Computed properties of HfTiNi6 (P-6m2)

HfTiNi6 was derived from HfTaNi6 (P-6m2; itself a constructed crystal) by replacing Ta by Ti.

The geometry is from r2SCAN (500 eV cutoff) under symmetry constraints. Values from PBEsol follow a separate relaxation.

Computing times, on virtual CPUs of a shared AMD EPYC server
Method | k-points | One run
r2SCAN | 8×8×9 | 80 s on 1 CPU
PBEsol | 8×8×9 | 39 s on 1 CPU
r2SCAN+rVV10 | 8×8×9 | 42 s on 1 CPU
HSE06 | 7×7×7 | 50 s on 6 CPUs
PBEsol+DMFT (w2dynamics) | 12×12×12 | not given
One run is the wall time to compute the 8-atom cell from scratch, at fixed geometry with those k-points, plus any analysis of its bands, orbitals and charges, which differs between methods. DMFT's k-points and times are for primitive cells, which can have fewer atoms, and one run covers its bands and all the iterations of its loop.

The properties listed below are for a state with no moment on Ni. The resistivity is only the part that phonons cause in a perfect, ordered crystal, by the Boltzmann equation with harmonic phonons and no thermal expansion. In tests, half of 74 compounds measured 1.1 to 2 times r2SCAN's value, or 1.2 to 2.1 times PBEsol's, in part from their defects. A quarter measured more, carbides often several times as much, and a few about a third less than was computed. Spin-orbit coupling is left out, and can matter with Hf: in tests with Ta, W, Re, Ir and Pt, leaving it out put the resistivity 4 to 36% low. The mean over directions is the inverse of the mean conductivity, and is near a polycrystal's value.

data_HfTiNi6
_symmetry_space_group_name_H-M 'P-6m2'
_symmetry_Int_Tables_number 187
_cell_length_a 5.148
_cell_length_b 5.148
_cell_length_c 4.187
_cell_angle_alpha 90
_cell_angle_beta 90
_cell_angle_gamma 120
loop_
_atom_site_label
_atom_site_fract_x
_atom_site_fract_y
_atom_site_fract_z
Ni1 0.1719 0.3438 0
Ni2 0.02 0.51 0.5
Hf1 0.6667 0.3333 0
Ti1 0 0 0.5

At 0 K, r2SCAN finds no imaginary vibration in a supercell of 96 atoms.

Property | Method and value
Formation energy (eV/atom) | r2SCAN gives −0.455, PBEsol gives −0.500
Volume per atom (Å³) | r2SCAN gives 12.01, PBEsol gives 11.88
Resistivity from phonons at 300 K (mean over directions), in μΩ cm | PBEsol gives 21.7
Bulk modulus (GPa) | PBEsol gives 208

It has no band gap in r2SCAN, and the states at the Fermi level are mainly Ni d. It has none in HSE06 either. Dynamical mean-field theory (PBEsol+DMFT in w2dynamics; U = 8.5 eV and J = 0.93 eV on Ni d; U = 3.7 eV and J = 0.57 eV on Ti d) describes the paramagnet at 600 K. Such results depend on U and J. The paramagnet is a Fermi liquid. It has a mass enhancement of 1.3 and no large unscreened d moment.